Relaxed surfaces of ZrCu4Cd (F-43m)

Miller indices refer to the conventional cell with roughly a = 7.0 Å. A slab's termination, or an adsorbate's site, needn't be the most stable one. Unless it was free, the lattice is the bulk crystal's, which may come from another functional.

A (111) slab (4 Cd, 16 Cu and 4 Zr atoms), relaxed in r2SCAN with the first 8 atoms held:
24
Lattice="4.9499 0 0 -2.475 4.2868 0 0 0 29.6514" pbc="T T F"
Cu 2.475 1.429 12.045
Zr 0 2.858 12.552
Cu 1.236 0.714 14.068
Cu 3.714 0.714 14.068
Cu 2.475 2.86 14.068
Cd 0 2.858 15.583
Cu 0 0 16.087
Zr 2.475 1.429 16.594
Cd 2.475 1.429 7.544
Cu 0 2.858 7.965
Zr 0 0 8.511
Cu -1.23 2.148 10.03
Cu 1.23 2.148 10.03
Cu 0 4.279 10.03
Cd 0 0 11.552
Cu 0 1.43 18.112
Cu -1.236 3.572 18.112
Cu 1.236 3.572 18.112
Cd 2.475 1.429 19.596
Cu 0 2.858 20.116
Zr 0 0 20.65
Cu 2.475 0.012 22.097
Cu 1.248 2.138 22.097
Cu 3.702 2.138 22.097

A (111) slab (8 Cd, 32 Cu and 8 Zr atoms), relaxed in r2SCAN with the first 22 atoms held:
48
Lattice="4.9499 0 0 0 8.5735 0 0 0 31.1664" pbc="T T F"
Cu 2.475 1.429 12.045
Cu 0 5.716 12.045
Zr 0 2.858 12.552
Zr 2.475 7.145 12.552
Cu 1.236 0.714 14.068
Cu 3.714 0.714 14.068
Cu 2.475 2.86 14.068
Cu 1.239 5 14.068
Cu 3.711 5 14.068
Cu 0 7.146 14.068
Cd 0 2.858 15.583
Cd 2.475 7.145 15.583
Cu 0 0 16.087
Cu 2.475 4.287 16.087
Zr 2.475 1.429 16.594
Zr 0 5.716 16.594
Cu 0 1.431 18.11
Cu 1.236 3.571 18.11
Cu 3.714 3.571 18.11
Cu 2.475 5.717 18.11
Cu 1.239 7.858 18.11
Cu 3.711 7.858 18.11
Cd 2.475 1.44 7.471
Cu 0 2.713 7.975
Cu 2.475 7.286 8.028
Zr 0 0.019 8.544
Zr 2.475 4.235 8.584
Cu 0 4.295 9.945
Cu 1.237 2.146 10.034
Cu 3.713 2.146 10.034
Cu 1.227 6.405 9.961
Cu 3.723 6.405 9.961
Cu 2.475 8.561 10.086
Cd 2.475 4.295 11.546
Cd 0 8.562 11.556
Cd 2.475 1.424 19.594
Cd 0 5.721 19.593
Cu 0 2.852 20.122
Cu 2.475 7.152 20.125
Zr 0 0.001 20.688
Zr 2.475 4.289 20.657
Cu 1.256 2.15 22.13
Cu 3.694 2.15 22.13
Cu 0 4.298 22.09
Cu 1.232 6.409 22.124
Cu 3.717 6.409 22.124
Cu 2.475 0.01 22.185
Cd 0 0.013 23.505

A (110) slab (5 Cd, 20 Cu and 5 Zr atoms), relaxed in r2SCAN:
30
Lattice="4.9499 0 0 0 7.0003 0 0 0 27.3778" pbc="T T F"
Cu 0 2.814 7.69
Cd 0 5.363 8.54
Cu 1.251 0.907 8.742
Cu 3.699 0.907 8.742
Zr 2.475 3.503 8.85
Cu 2.475 6.088 9.848
Cu 0 2.583 10.047
Zr 0 6.895 11.11
Cu 1.242 4.352 11.213
Cu 3.708 4.352 11.213
Cd 2.475 1.688 11.264
Cu 2.475 6.111 12.426
Cu 0 2.604 12.462
Cu 1.232 0.837 13.689
Cu 3.718 0.837 13.689
Zr 2.475 3.485 13.689
Cd 0 5.256 13.689
Cu 0 2.604 14.915
Cu 2.475 6.111 14.952
Cd 2.475 1.688 16.114
Cu 1.242 4.352 16.165
Cu 3.708 4.352 16.165
Zr 0 6.895 16.268
Cu 0 2.583 17.331
Cu 2.475 6.088 17.53
Zr 2.475 3.503 18.528
Cu 1.251 0.907 18.635
Cu 3.699 0.907 18.635
Cd 0 5.363 18.838
Cu 0 2.814 19.688

A (311) slab (5 Cd, 20 Cu and 5 Zr atoms), relaxed in r2SCAN with the first 11 atoms held:
30
Lattice="4.9499 0 0 -2.475 8.2085 0 0 0 24.7621" pbc="T T F"
Cu 1.239 2.611 10.667
Cu 3.711 2.611 10.667
Cu 0 6.715 10.665
Cd 2.475 5.224 10.93
Cu 2.475 0.748 11.721
Zr 0 4.477 12.513
Cu 2.475 2.984 12.775
Cu -1.239 7.089 12.778
Cu 1.239 7.089 12.778
Cd 0 1.492 13.041
Cu 2.475 5.225 13.832
Cu 0 0.008 7.685
Cu 0 2.249 8.513
Zr 2.475 3.733 8.472
Cd 2.475 0.706 8.621
Cu -1.251 6.302 8.554
Cu 1.251 6.302 8.554
Cu 0 4.466 9.539
Zr 0 0.036 10.287
Zr 2.475 0.766 14.713
Cu 1.22 3.342 14.887
Cu 3.73 3.342 14.887
Cu 2.475 7.47 14.879
Cd 0 5.963 15.157
Cu 0 1.492 16.078
Zr 2.475 5.162 16.583
Cu -1.197 7.787 16.933
Cu 1.197 7.787 16.933
Cu 0 3.791 16.982
Cd 2.475 2.223 17.308

A (100) slab (8 Cd, 32 Cu and 8 Zr atoms), relaxed in r2SCAN:
48
Lattice="7.0003 0 0 0 7.0003 0 0 0 29.0005" pbc="T T F"
Cd 5.25 1.75 7.59
Cu 2.682 0.983 8.376
Cu 0.818 2.517 8.376
Cu 6.017 4.318 8.376
Cu 4.483 6.182 8.376
Zr 3.435 3.565 9.249
Zr 0.065 6.935 9.249
Cu 0.877 4.377 10.023
Cu 2.623 6.123 10.023
Cu 4.358 0.858 10.152
Cu 6.142 2.642 10.152
Cd 1.75 1.75 11.024
Cd 5.25 5.25 11.024
Cu 2.617 4.383 11.843
Cu 0.883 6.117 11.843
Cu 6.134 0.867 11.858
Cu 4.367 2.634 11.858
Zr 0.008 3.508 12.755
Zr 3.492 6.992 12.755
Cu 0.877 0.868 13.622
Cu 2.623 2.632 13.622
Cu 4.368 4.377 13.622
Cu 6.133 6.123 13.622
Cd 5.25 1.75 14.494
Cd 1.75 5.25 14.506
Cu 2.632 0.877 15.378
Cu 0.868 2.623 15.378
Cu 6.123 4.368 15.378
Cu 4.377 6.133 15.378
Zr 6.992 0.008 16.246
Zr 3.508 3.492 16.246
Cu 0.867 4.367 17.142
Cu 2.634 6.134 17.142
Cu 4.383 0.883 17.157
Cu 6.117 2.617 17.157
Cd 1.75 1.75 17.976
Cd 5.25 5.25 17.976
Cu 2.642 4.358 18.849
Cu 0.858 6.142 18.849
Cu 6.123 0.877 18.977
Cu 4.377 2.623 18.977
Zr 3.565 0.065 19.752
Zr 6.935 3.435 19.752
Cu 0.983 0.818 20.625
Cu 2.517 2.682 20.625
Cu 4.318 4.483 20.625
Cu 6.182 6.017 20.625
Cd 1.75 5.25 21.41

A (331) slab (7 Cd, 28 Cu and 7 Zr atoms), relaxed in r2SCAN with the first 16 atoms held:
42
Lattice="4.9499 0 0 2.475 10.7881 0 0 0 26.0422" pbc="T T F"
Cu 2.475 0.001 11.313
Cu 3.714 5.393 11.314
Cu 6.186 5.393 11.314
Cd 2.475 2.839 11.916
Cu 2.475 7.383 12.118
Zr 4.95 1.136 12.318
Cu 4.95 3.975 12.918
Cu 3.711 9.368 12.92
Cu 6.189 9.368 12.92
Cd 4.95 6.814 13.522
Cu 2.475 0.569 13.724
Zr 2.475 5.11 13.924
Cu 1.239 2.554 14.526
Cu 3.711 2.554 14.526
Cu 2.475 7.95 14.524
Cd 0 0 15.128
Zr 4.95 0.051 7.767
Cu 4.95 2.967 8.179
Cu 3.711 8.334 8.202
Cu 6.189 8.334 8.202
Cd 4.95 5.723 8.547
Cu 4.95 10.317 8.815
Zr 2.475 3.967 9.14
Cu 2.475 6.738 9.576
Cu 1.25 1.453 9.696
Cu 3.7 1.453 9.696
Cd 2.475 9.634 10.407
Cu 4.95 3.414 10.561
Zr 4.95 7.857 10.67
Cu 4.95 4.574 15.319
Zr 4.95 9.071 15.587
Cu 2.475 1.133 16.093
Cu 3.703 6.545 16.156
Cu 6.197 6.545 16.156
Cd 2.475 4.125 16.919
Zr 4.95 2.281 17.046
Cu 2.475 8.574 16.963
Cu 4.95 5.04 17.671
Cu 3.701 10.552 17.742
Cu 6.199 10.552 17.742
Cd 4.95 8.003 18.221
Cu 2.475 1.834 18.362

A (211) slab (8 Cd, 32 Cu and 8 Zr atoms), relaxed in r2SCAN with the first 18 atoms held:
48
Lattice="4.9499 0 0 0 12.1248 0 0 0 25.7195" pbc="T T F"
Cu 1.236 10.609 11.075
Cu 3.714 10.609 11.075
Cd 0 1.01 11.788
Cu 2.475 2.525 11.787
Zr 0 4.042 11.788
Cu 0 8.59 11.788
Cu 1.239 6.567 12.504
Cu 3.711 6.567 12.504
Zr 2.475 0 13.217
Cu 2.475 4.549 13.217
Cd 2.475 9.094 13.217
Cu 0 10.609 13.216
Cu 1.236 2.525 13.933
Cu 3.714 2.525 13.933
Cu 0 0.507 14.646
Cd 0 5.052 14.646
Cu 2.475 6.567 14.645
Zr 0 8.083 14.646
Cd 2.475 1.038 7.5
Cu 0 2.43 7.54
Zr 2.475 4.006 7.716
Cu 2.475 8.577 7.71
Cu 1.254 6.527 8.208
Cu 3.696 6.527 8.208
Cd 0 9.11 8.791
Cu 2.475 10.696 8.826
Zr 0 0.042 8.943
Cu 0 4.547 8.862
Cu 1.232 2.548 9.686
Cu 3.718 2.548 9.686
Cu 0 6.576 10.343
Zr 2.475 8.15 10.264
Cu 2.475 0.501 10.374
Cd 2.475 5.085 10.437
Cu 1.254 10.597 15.347
Cu 3.696 10.597 15.347
Cu 0 2.527 16.038
Cd 2.475 1.006 16.071
Zr 2.475 4.097 16.083
Cu 2.475 8.563 16.143
Cu 1.213 6.551 16.785
Cu 3.737 6.551 16.785
Zr 0 12.071 17.341
Cu 0 4.531 17.476
Cd 0 9.058 17.502
Cu 2.475 10.65 17.483
Cu 1.27 2.503 18.081
Cu 3.68 2.503 18.081

A (210) slab (7 Cd, 28 Cu and 7 Zr atoms), relaxed in r2SCAN with the first 15 atoms held:
42
Lattice="7.0003 0 0 -3.5001 7.8265 0 0 0 25.5672" pbc="T T F"
Cu 0.874 3.521 11.021
Cu 2.626 7.434 11.022
Zr 0 6.261 11.413
Cu 4.374 1.174 11.806
Cu 2.626 5.089 11.804
Cd -1.75 3.913 12.196
Cu 2.626 2.738 12.588
Cu -2.626 6.652 12.586
Zr 0 1.565 12.979
Cu 2.626 0.393 13.369
Cu 0.874 4.305 13.371
Cd 1.75 7.044 13.761
Cu 4.374 1.956 14.151
Cu -0.874 5.869 14.153
Zr 3.5 4.696 14.544
Cd 5.233 2.442 7.613
Cu 2.654 1.25 7.989
Cu 4.202 5.085 8.007
Zr 0.023 0.005 8.476
Cu 0.859 2.722 8.625
Cu -0.926 6.72 8.701
Cd 1.62 5.462 8.893
Cu 4.417 0.329 9.368
Cu -0.877 4.346 9.417
Zr 3.461 3.187 9.803
Cu -0.865 1.969 10.273
Cu -2.618 5.888 10.279
Cd 1.789 0.812 10.706
Cu -0.885 3.508 14.911
Cu -2.654 7.412 14.963
Cd 1.778 2.315 15.226
Cu 0.872 5.077 15.668
Cu 6.068 1.142 15.78
Zr -0.009 7.802 16.171
Cu 2.579 6.649 16.545
Cu 4.381 2.773 16.561
Cd -1.889 5.492 17.083
Cu 2.588 4.278 17.247
Cu 0.895 0.361 17.273
Zr 0.001 3.094 17.443
Cu 2.511 1.979 17.919
Cu 0.677 5.72 17.949

A (111) slab (2 Cd, 8 Cu and 2 Zr atoms), relaxed in RPBE with the first 6 atoms held:
12
Lattice="5.0561 0 0 -2.5281 4.3787 0 0 0 21.7084" pbc="T T F"
Cu 1.253 0.724 6.29
Cu 3.803 0.724 6.29
Cu 2.528 2.931 6.29
Zr 0 2.919 7.798
Cu 2.528 1.46 8.314
Cd 0 0 8.83
Cu -1.255 2.195 10.379
Cu 1.255 2.195 10.379
Cu 0 4.368 10.379
Zr 0 0 11.903
Cu 0 2.919 12.505
Cd 2.528 1.46 12.961

A (111) slab with C added as an adsorbate (1 C, 2 Cd, 8 Cu and 2 Zr atoms), relaxed in RPBE with the first 6 atoms held:
13
Lattice="5.0561 0 0 -2.5281 4.3787 0 0 0 21.7084" pbc="T T F"
Cd 2.528 1.46 6.241
Cu 0 2.919 6.712
Zr 0 0 7.308
Cu 2.528 0 8.83
Cu -1.264 2.189 8.83
Cu 1.264 2.189 8.83
Cd 0.01 0.001 10.362
Cu 2.495 1.451 10.936
Zr 0.042 2.901 11.429
Cu 1.18 0.447 12.992
Cu 3.745 0.905 13.057
C -1.156 2.869 13.152
Cu 1.995 2.855 13.307

A (111) slab with C added as an adsorbate (1 C, 2 Cd, 8 Cu and 2 Zr atoms), relaxed in RPBE with the first 6 atoms held:
13
Lattice="5.0561 0 0 -2.5281 4.3787 0 0 0 21.7084" pbc="T T F"
Cd 2.528 1.46 6.241
Cu 0 2.919 6.712
Zr 0 0 7.308
Cu 2.528 0 8.83
Cu -1.264 2.189 8.83
Cu 1.264 2.189 8.83
Cd 2.517 4.372 10.369
Cu 2.505 1.446 10.916
Zr 0.028 2.935 11.513
Cu 1.163 0.672 12.969
Cu 3.718 0.675 13.075
Cu 2.444 2.882 13.075
C -0.722 2.502 13.355

A (111) slab with C added as an adsorbate (1 C, 2 Cd, 8 Cu and 2 Zr atoms), relaxed in RPBE with the first 6 atoms held:
13
Lattice="5.0561 0 0 -2.5281 4.3787 0 0 0 21.7084" pbc="T T F"
Cd 2.528 1.46 6.241
Cu 0 2.919 6.712
Zr 0 0 7.308
Cu 2.528 0 8.83
Cu -1.264 2.189 8.83
Cu 1.264 2.189 8.83
Cd 0 0 10.373
Cu 2.528 1.46 10.923
Zr 0 2.919 11.53
Cu 1.258 0.726 13.053
Cu 3.798 0.726 13.053
Cu 2.528 2.926 13.053
C 0 2.919 13.518

A (110) slab (3 Cd, 12 Cu and 3 Zr atoms), relaxed in RPBE:
18
Lattice="5.0561 0 0 0 7.1504 0 0 0 22.5838" pbc="T T F"
Cu 0 2.866 7.648
Cd 0 5.461 8.586
Cu 1.275 0.913 8.777
Cu 3.781 0.913 8.777
Zr 2.528 3.544 8.872
Cu 2.528 6.198 9.925
Cu 0 2.636 10.073
Cd 2.528 1.672 11.292
Cu 1.277 4.434 11.292
Cu 3.779 4.434 11.292
Zr 0 6.963 11.292
Cu 0 2.636 12.511
Cu 2.528 6.198 12.659
Zr 2.528 3.544 13.712
Cu 1.275 0.913 13.807
Cu 3.781 0.913 13.807
Cd 0 5.461 13.998
Cu 0 2.866 14.936

A (110) slab with C added as an adsorbate (1 C, 3 Cd, 12 Cu and 3 Zr atoms), relaxed in RPBE with the first 11 atoms held:
19
Lattice="5.0561 0 0 0 7.1504 0 0 0 22.5838" pbc="T T F"
Cu 0 2.866 6.398
Cd 0 5.461 7.336
Cu 1.275 0.913 7.527
Cu 3.781 0.913 7.527
Zr 2.528 3.544 7.622
Cu 2.528 6.198 8.675
Cu 0 2.636 8.823
Cd 2.528 1.672 10.042
Cu 1.277 4.434 10.042
Cu 3.779 4.434 10.042
Zr 0 6.963 10.042
Cu 0.029 2.59 11.275
Cu 2.507 6.263 11.307
Cu 3.991 0.654 12.588
Zr 2.433 3.713 12.591
Cu 1.454 0.957 12.723
Cd 5.043 5.405 12.682
C 2.953 1.965 13.518
Cu 4.814 2.802 13.731

A (110) slab with C added as an adsorbate (1 C, 3 Cd, 12 Cu and 3 Zr atoms), relaxed in RPBE with the first 11 atoms held:
19
Lattice="5.0561 0 0 0 7.1504 0 0 0 22.5838" pbc="T T F"
Cu 0 2.866 6.398
Cd 0 5.461 7.336
Cu 1.275 0.913 7.527
Cu 3.781 0.913 7.527
Zr 2.528 3.544 7.622
Cu 2.528 6.198 8.675
Cu 0 2.636 8.823
Cd 2.528 1.672 10.042
Cu 1.277 4.434 10.042
Cu 3.779 4.434 10.042
Zr 0 6.963 10.042
Cu 0 2.593 11.257
Cu 2.528 6.246 11.307
Cu 1.254 0.81 12.642
Cu 3.802 0.81 12.642
Zr 2.528 3.701 12.606
Cd 0 5.472 12.695
C 2.528 1.924 13.563
Cu 0 2.862 13.705

A (110) slab with C added as an adsorbate (1 C, 3 Cd, 12 Cu and 3 Zr atoms), relaxed in RPBE with the first 11 atoms held:
19
Lattice="5.0561 0 0 0 7.1504 0 0 0 22.5838" pbc="T T F"
Cu 0 2.866 6.398
Cd 0 5.461 7.336
Cu 1.275 0.913 7.527
Cu 3.781 0.913 7.527
Zr 2.528 3.544 7.622
Cu 2.528 6.198 8.675
Cu 0 2.636 8.823
Cd 2.528 1.672 10.042
Cu 1.277 4.434 10.042
Cu 3.779 4.434 10.042
Zr 0 6.963 10.042
Cu 5.005 2.643 11.204
Cu 2.566 6.209 11.328
Cu 1.388 0.677 12.602
Zr 2.184 3.529 12.588
Cu 3.878 1.077 12.712
Cd 4.796 5.6 12.831
C 0.471 2.267 13.098
Cu 4.44 3.355 14.17

A (311) slab (4 Cd, 16 Cu and 4 Zr atoms), relaxed in RPBE with the first 12 atoms held:
24
Lattice="5.0561 0 0 -2.5281 8.3846 0 0 0 22.8152" pbc="T T F"
Cu 0 4.573 9.656
Zr 0 0 10.464
Cu 1.264 2.668 10.734
Cu 3.792 2.668 10.734
Cu 0 6.86 10.734
Cd 2.528 5.336 11.003
Cu 2.528 0.762 11.812
Zr 0 4.573 12.62
Cu 2.528 3.049 12.89
Cu -1.264 7.241 12.89
Cu 1.264 7.241 12.89
Cd 0 1.524 13.159
Cu 0 0.02 7.764
Cu 0 2.321 8.539
Zr 2.528 3.788 8.539
Cu -1.284 6.421 8.586
Cu 1.284 6.421 8.586
Cd 2.528 0.729 8.684
Cu 2.528 5.331 14.047
Zr 2.528 0.692 14.602
Cu 1.223 3.373 14.971
Cu 3.833 3.373 14.971
Cu 2.528 7.702 15.043
Cd 0 6.076 15.329

A (311) slab (4 Cd, 16 Cu and 4 Zr atoms), relaxed in RPBE with the first 13 atoms held:
24
Lattice="5.0561 0 0 -2.5281 8.3846 0 0 0 22.8152" pbc="T T F"
Cu 0 0.02 6.514
Cu 0 2.321 7.289
Zr 2.528 3.788 7.289
Cu -1.284 6.421 7.336
Cu 1.284 6.421 7.336
Cd 2.528 0.729 7.434
Cu 0 4.573 8.406
Zr 0 0 9.214
Cu 1.264 2.668 9.484
Cu 3.792 2.668 9.484
Cu 0 6.86 9.484
Cd 2.528 5.336 9.753
Cu 2.528 0.762 10.562
Zr 0 4.588 11.498
Cu 2.528 3.051 11.644
Cu -1.282 7.21 11.642
Cu 1.282 7.21 11.642
Cd 0 1.51 11.915
Cu 2.528 5.317 12.857
Zr 2.528 0.676 13.348
Cu 1.226 3.34 13.756
Cu 3.83 3.34 13.756
Cu 2.528 7.699 13.805
Cd 0 6.087 14.154

A (311) slab (4 Cd, 16 Cu and 4 Zr atoms), relaxed in RPBE with the first 13 atoms held:
24
Lattice="5.0561 0 0 -2.5281 8.3846 0 0 0 22.8152" pbc="T T F"
Cd 0 6.076 6.236
Cu 2.528 7.702 6.522
Cu 1.223 3.373 6.594
Cu 3.833 3.373 6.594
Zr 2.528 0.692 6.963
Cu 2.528 5.331 7.518
Cd 0 1.524 8.406
Cu 2.528 3.049 8.675
Cu -1.264 7.241 8.676
Cu 1.264 7.241 8.676
Zr 0 4.573 8.945
Cu 2.528 0.762 9.753
Cd 2.528 5.336 10.562
Cu 1.262 2.662 10.839
Cu 3.794 2.662 10.839
Cu 0 6.862 10.863
Zr 0 0.031 11.261
Cu 0 4.549 11.992
Cd 2.528 0.722 12.974
Zr 2.528 3.782 13.041
Cu -1.284 6.418 13.022
Cu 1.284 6.418 13.022
Cu 0 2.296 13.065
Cu 0 0.003 13.916

A (311) slab with C added as an adsorbate (1 C, 4 Cd, 16 Cu and 4 Zr atoms), relaxed in RPBE with the first 13 atoms held:
25
Lattice="5.0561 0 0 -2.5281 8.3846 0 0 0 22.8152" pbc="T T F"
Cu 0 0.02 6.514
Cu 0 2.321 7.289
Zr 2.528 3.788 7.289
Cu -1.284 6.421 7.336
Cu 1.284 6.421 7.336
Cd 2.528 0.729 7.434
Cu 0 4.573 8.406
Zr 0 0 9.214
Cu 1.264 2.668 9.484
Cu 3.792 2.668 9.484
Cu 0 6.86 9.484
Cd 2.528 5.336 9.753
Cu 2.528 0.762 10.562
Zr -0.018 4.641 11.518
Cd 0.044 1.512 11.72
Cu 2.505 3.117 11.66
Cu -1.293 7.205 11.671
Cu 1.283 7.225 11.687
Cu 2.43 5.331 12.956
Zr 2.746 0.871 13.504
Cu 1.102 3.113 13.828
Cu 3.757 3.407 13.86
Cu 2.625 7.925 13.877
C -0.291 1.592 14.079
Cd -0.077 6.144 14.13

A (311) slab with C added as an adsorbate (1 C, 4 Cd, 16 Cu and 4 Zr atoms), relaxed in RPBE with the first 13 atoms held:
25
Lattice="5.0561 0 0 -2.5281 8.3846 0 0 0 22.8152" pbc="T T F"
Cu 0 0.02 6.514
Cu 0 2.321 7.289
Zr 2.528 3.788 7.289
Cu -1.284 6.421 7.336
Cu 1.284 6.421 7.336
Cd 2.528 0.729 7.434
Cu 0 4.573 8.406
Zr 0 0 9.214
Cu 1.264 2.668 9.484
Cu 3.792 2.668 9.484
Cu 0 6.86 9.484
Cd 2.528 5.336 9.753
Cu 2.528 0.762 10.562
Zr -0.001 4.642 11.52
Cd 0 1.516 11.722
Cu 2.527 3.112 11.655
Cu -1.286 7.213 11.685
Cu 1.284 7.213 11.687
Cu 2.524 5.321 12.97
Zr 2.526 0.893 13.518
Cu 1.198 3.257 13.834
Cu 3.853 3.259 13.833
Cu 2.527 7.914 13.869
C -0.003 1.551 14.085
Cd -0.006 6.159 14.125
